Relaxed structures: Pm-3m LaMg(111) on Fm-3m HfO2(111)

3 cells of LaMg(111) on 7 of HfO2(111), with [1-21] along [2-31]; the film is strained by −2.9% and −2.9% in the plane and +1.5% along its normal. The learned potential PET-MAD placed the film on the substrate, for up to three pairs of terminations. DFT then relaxed up to 6 Å on each side of the interface, with the rest of the substrate held and the rest of the film rigid, and the same atoms of each slab alone.

The strained slab of Pm-3m LaMg(111) alone (18 La and 18 Mg atoms), relaxed in r2SCAN+rVV10:
36
Lattice="-1.7812 9.2553 0 -7.1247 -6.1702 0 0 0 25.6" pbc="T T F"
Mg -5.337 1.437 6.524
Mg -7.461 3.952 6.53
Mg -1.45 6.934 6.553
La -1.777 0.22 7.404
La -6.403 -1.654 7.486
La -4.28 4.532 7.496
Mg -7.125 2.068 8.874
Mg -3.534 -2.025 8.981
Mg -1.772 3.074 8.98
La -5.911 -4.131 9.818
La -2.334 6.196 9.829
La -4.175 1.05 9.861
Mg -1.187 0.018 10.908
Mg -6.523 -1.045 10.95
Mg -4.725 4.153 10.958
La -3.553 -2.04 12.246
La -7.115 2.074 12.246
La -1.772 3.102 12.246
Mg -5.928 -4.097 13.407
Mg -4.146 1.045 13.407
Mg -2.365 6.187 13.407
La -6.519 -1.012 14.48
La -1.176 0.016 14.48
La -4.738 4.13 14.48
Mg -3.547 -2.043 15.749
Mg -7.109 2.071 15.749
Mg -1.766 3.099 15.749
La -5.918 -4.099 16.902
La -4.137 1.043 16.902
La -2.356 6.185 16.902
Mg -6.508 -1.016 17.853
Mg -1.164 0.013 17.853
Mg -4.726 4.126 17.853
La -3.537 -2.044 19.069
La -7.099 2.069 19.069
La -1.756 3.098 19.069

The interface (49 Hf, 18 La, 18 Mg and 98 O atoms), relaxed in r2SCAN+rVV10:
183
Lattice="-1.7812 9.2553 0 -7.1247 -6.1702 0 0 0 48" pbc="T T F"
O -7.123 -4.114 6.92
O -5.342 -1.029 6.92
O -1.779 -1.029 6.92
O -7.123 2.056 6.92
O -3.56 2.056 6.92
O -5.342 5.142 6.92
O -1.779 5.141 6.92
Hf -5.346 -3.091 7.718
Hf -7.128 -0.006 7.718
Hf -3.565 -0.006 7.718
Hf -5.346 3.079 7.718
Hf -1.784 3.079 7.718
Hf -3.565 6.164 7.718
Hf -1.784 9.249 7.718
O -7.124 -2.058 8.451
O -3.561 -2.058 8.451
O -5.343 1.027 8.451
O -1.78 1.027 8.451
O -7.124 4.112 8.451
O -3.561 4.112 8.451
O -1.78 7.197 8.451
O -5.343 -3.087 9.852
O -7.125 -0.002 9.852
O -3.562 -0.002 9.852
O -5.343 3.083 9.852
O -1.781 3.083 9.852
O -3.562 6.168 9.852
O -1.781 9.254 9.852
Hf -7.131 -2.059 10.594
Hf -3.568 -2.059 10.594
Hf -5.35 1.026 10.594
Hf -1.787 1.026 10.594
Hf -7.131 4.111 10.594
Hf -3.568 4.111 10.594
Hf -1.787 7.197 10.594
O -7.125 -4.115 11.322
O -5.344 -1.03 11.322
O -1.781 -1.03 11.322
O -7.125 2.055 11.322
O -3.563 2.055 11.322
O -5.344 5.14 11.322
O -1.782 5.14 11.322
O -7.125 -2.057 12.79
O -3.562 -2.057 12.79
O -5.343 1.028 12.79
O -1.781 1.028 12.79
O -7.125 4.114 12.79
O -3.562 4.114 12.79
O -1.781 7.199 12.79
Hf -7.125 -4.114 13.517
Hf -5.343 -1.028 13.517
Hf -1.781 -1.028 13.517
Hf -7.125 2.057 13.517
Hf -3.562 2.057 13.517
Hf -5.343 5.142 13.517
Hf -1.781 5.142 13.517
O -5.343 -3.085 14.244
O -7.125 0 14.244
O -3.562 0 14.244
O 0 0 14.244
O -5.343 3.085 14.244
O -1.781 3.085 14.244
O -3.562 6.17 14.244
O -7.125 -4.114 15.698
O -5.343 -1.028 15.698
O -1.781 -1.028 15.698
O -7.125 2.057 15.698
O -3.562 2.057 15.698
O -5.343 5.142 15.698
O -1.781 5.142 15.698
Hf -5.343 -3.085 16.425
Hf -7.125 0 16.425
Hf -3.562 0 16.425
Hf 0 0 16.425
Hf -5.343 3.085 16.425
Hf -1.781 3.085 16.425
Hf -3.562 6.17 16.425
O -7.125 -2.057 17.153
O -3.562 -2.057 17.153
O -5.343 1.028 17.153
O -1.781 1.028 17.153
O -7.125 4.114 17.153
O -3.562 4.114 17.153
O -1.781 7.199 17.153
O -5.343 -3.085 18.607
O -7.125 0 18.607
O -3.562 0 18.607
O 0 0 18.607
O -5.343 3.085 18.607
O -1.781 3.085 18.607
O -3.562 6.17 18.607
Hf -7.125 -2.057 19.334
Hf -3.562 -2.057 19.334
Hf -5.343 1.028 19.334
Hf -1.781 1.028 19.334
Hf -7.125 4.114 19.334
Hf -3.562 4.114 19.334
Hf -1.781 7.199 19.334
O -7.125 -4.114 20.061
O -5.343 -1.028 20.061
O -1.781 -1.028 20.061
O -7.125 2.057 20.061
O -3.562 2.057 20.061
O -5.343 5.142 20.061
O -1.781 5.142 20.061
O -3.557 -1.989 21.503
O -5.341 0.992 21.544
O -1.726 1.005 21.506
O -7.219 4.119 21.524
O -3.455 4.116 21.48
O -7.126 -2.089 21.612
O -1.864 7.171 21.557
Hf -5.336 -1.024 22.216
Hf -5.368 5.11 22.174
Hf -1.799 5.17 22.225
Hf -7.129 -4.146 22.32
Hf -1.815 -1.008 22.263
Hf -7.055 2.095 22.321
Hf -3.597 2.11 22.305
O -5.316 3.174 22.754
O -5.189 -3.109 23.034
O -7.169 0.044 22.965
O -3.503 0.118 23.027
O -3.698 6.048 23.039
O -1.795 2.926 23.117
O -1.837 9.202 23.084
O -5.342 -0.978 24.281
O -1.82 5.083 24.336
O -6.952 2.127 24.405
O -6.922 -4.113 24.52
O -1.968 -1.211 24.495
O -3.776 2.194 24.627
O -5.411 5.109 25.021
Hf -7.146 0.052 25.068
Hf -3.563 0.09 25.142
Hf -3.466 6.035 25.118
Hf -5.326 -2.843 25.177
Hf -1.715 3.027 25.215
Hf -1.791 9.158 25.161
O -1.742 0.995 25.719
O -1.752 7.14 25.823
O -7.12 -1.921 25.911
Hf -5.351 3.055 25.886
O -5.492 0.832 26.12
O -3.243 4.191 26.23
O -4.037 -1.6 26.286
O -7.372 3.547 26.395
La -5.083 -0.499 28.192
La -2.914 4.449 28.579
La -7.827 3.339 28.659
Mg -2.252 1.253 29.1
Mg -5.822 5.733 29.592
Mg -7.686 0.321 30.058
La -5.073 2.572 30.378
La -7.12 -2.917 30.752
La -1.773 -1.496 30.895
Mg -4.843 -0.608 31.768
Mg -8.063 3.342 32.025
Mg -2.846 4.617 31.984
La -2.251 1.393 32.857
La -5.862 5.569 33.015
La -7.62 0.378 33.198
Mg -7.028 -2.694 34.213
Mg -5.247 2.448 34.213
Mg -3.466 7.59 34.213
La -4.653 -0.637 35.374
La -8.216 3.476 35.374
La -2.872 4.505 35.374
Mg -7.62 0.388 36.476
Mg -2.277 1.417 36.476
Mg -5.839 5.53 36.476
La -7.029 -2.7 37.638
La -5.248 2.442 37.638
La -3.467 7.583 37.638
Mg -4.652 -0.653 38.973
Mg -8.214 3.461 38.973
Mg -2.871 4.489 38.973
La -7.619 0.376 39.883
La -2.276 1.404 39.883
La -5.838 5.518 39.883
Mg -7.023 -2.708 40.825
Mg -5.242 2.434 40.825
Mg -3.461 7.576 40.825

The strained slab of Pm-3m LaMg(111) alone (18 La and 18 Mg atoms), relaxed in r2SCAN+rVV10:
36
Lattice="-1.7812 9.2553 0 -7.1247 -6.1702 0 0 0 25.6" pbc="T T F"
La -5.018 -0.934 6.662
La -8.409 3.139 6.657
La -3.129 4.321 6.657
Mg -2.558 1.153 7.666
Mg -6.127 5.261 7.839
Mg -7.909 0.124 7.927
La -7.326 -3.017 8.912
La -5.455 2.171 8.896
La -3.777 7.366 8.894
Mg -4.97 -0.931 10.034
Mg -8.445 3.163 10.026
Mg -3.135 4.283 10.028
La -2.548 1.144 11.125
La -7.892 0.115 11.241
La -6.112 5.255 11.204
Mg -7.295 -2.974 12.339
Mg -5.514 2.168 12.339
Mg -3.733 7.31 12.339
La -4.92 -0.917 13.5
La -8.482 3.197 13.5
La -3.139 4.225 13.5
Mg -7.887 0.109 14.603
Mg -2.543 1.137 14.603
Mg -6.106 5.251 14.603
La -7.296 -2.98 15.764
La -5.515 2.162 15.764
La -3.734 7.304 15.764
Mg -4.919 -0.932 17.1
Mg -8.481 3.181 17.1
Mg -3.138 4.21 17.1
La -7.886 0.096 18.009
La -2.543 1.125 18.009
La -6.105 5.238 18.009
Mg -7.29 -2.987 18.951
Mg -5.508 2.155 18.951
Mg -3.727 7.296 18.951
